Relaxed point defects in RuMg3O6 (R3)

Each is one defect in a periodic cell, named by the atoms that it adds and removes. Nearby atoms may have rearranged, and its site needn't be the most stable one. Unless it was free, the lattice is the bulk crystal's, which may come from another functional.

One O vacancy (Mg24O47Ru8, net moment 18 μB), relaxed in r2SCAN:
79
Lattice="5.1084 8.8481 0 0 -17.6962 0 0 -29.4936 -9.1438" pbc="T T T"
Mg 2.487 -39.907 -8.887
Mg 0.02 -35.381 -8.786
Mg 5.097 -35.358 -8.792
Mg 2.569 -30.953 -8.791
O 0.663 -39.827 -8.003
O 0.941 -37.017 -7.979
O 3.248 -35.441 -7.955
O 0.958 -33.766 -7.984
O 3.501 -32.598 -7.997
O 0.674 -30.943 -8.001
O 3.247 -26.508 -8.036
O 0.942 -24.902 -7.984
O 3.532 -23.672 -7.965
O 3.374 -20.561 -7.976
O 3.433 -29.324 -7.933
O 0.987 -28.272 -7.748
Ru 4.92 -20.652 -7.119
Ru 0.009 -38.36 -6.998
Ru 2.584 -33.915 -7
Ru 2.568 -25.018 -7.004
Mg 0.072 -32.474 -6.584
Mg 2.728 -27.844 -6.645
Mg 0.012 -23.591 -6.553
Mg 2.482 -19.122 -6.502
O 1.872 -32.578 -5.762
O 1.797 -26.347 -5.77
O 4.081 -25.08 -5.775
O 1.852 -23.707 -5.763
O 1.529 -20.706 -5.763
O 4.373 -19.378 -5.765
O 4.084 -16.267 -5.769
O 4.295 -13.09 -5.767
O 4.416 -28.167 -5.742
O 4.752 -21.819 -5.696
O 1.761 -17.476 -5.738
Mg 0.024 -26.564 -4.872
Mg 2.504 -22.12 -4.771
Mg 5.106 -8.828 -4.834
Mg 2.671 -13.448 -4.685
Mg 2.562 -25.065 -4.236
Mg 2.555 -16.28 -4.217
Mg 5.104 -11.778 -4.232
Mg 5.004 -20.642 -3.988
O 3.195 -11.826 -3.496
O 0.935 -10.19 -3.485
O 0.695 -25.071 -3.415
O 0.894 -22.278 -3.415
O 3.155 -20.698 -3.396
O 0.922 -19.012 -3.4
O 3.502 -17.884 -3.423
O 0.685 -16.226 -3.387
O 3.471 -14.685 -3.352
O 0.977 -13.414 -3.388
O 3.495 -8.99 -3.424
O 3.504 -5.734 -3.435
Ru 2.567 -10.332 -2.471
Ru 0.015 -23.617 -2.415
Ru 2.521 -19.162 -2.409
Ru 0.001 -14.764 -2.409
Mg 0.012 -8.884 -2.013
Mg 5.094 -8.848 -1.976
Mg 2.554 -4.407 -1.957
Mg 2.534 -13.303 -1.923
O 1.822 -17.829 -1.185
O 4.385 -13.444 -1.199
O 1.744 -11.619 -1.236
O 4.058 -10.387 -1.224
O 1.837 -9.018 -1.223
O 1.514 -5.908 -1.193
O 4.387 -4.58 -1.194
O 1.756 -2.748 -1.177
O 4.051 -1.522 -1.208
O 4.385 1.63 -1.186
O 1.486 -14.815 -1.131
O 4.323 -7.205 -1.139
Mg 2.506 -7.354 -0.319
Mg 5.092 -2.952 -0.28
Mg 2.631 1.466 -0.317
Mg 5.095 5.882 -0.284
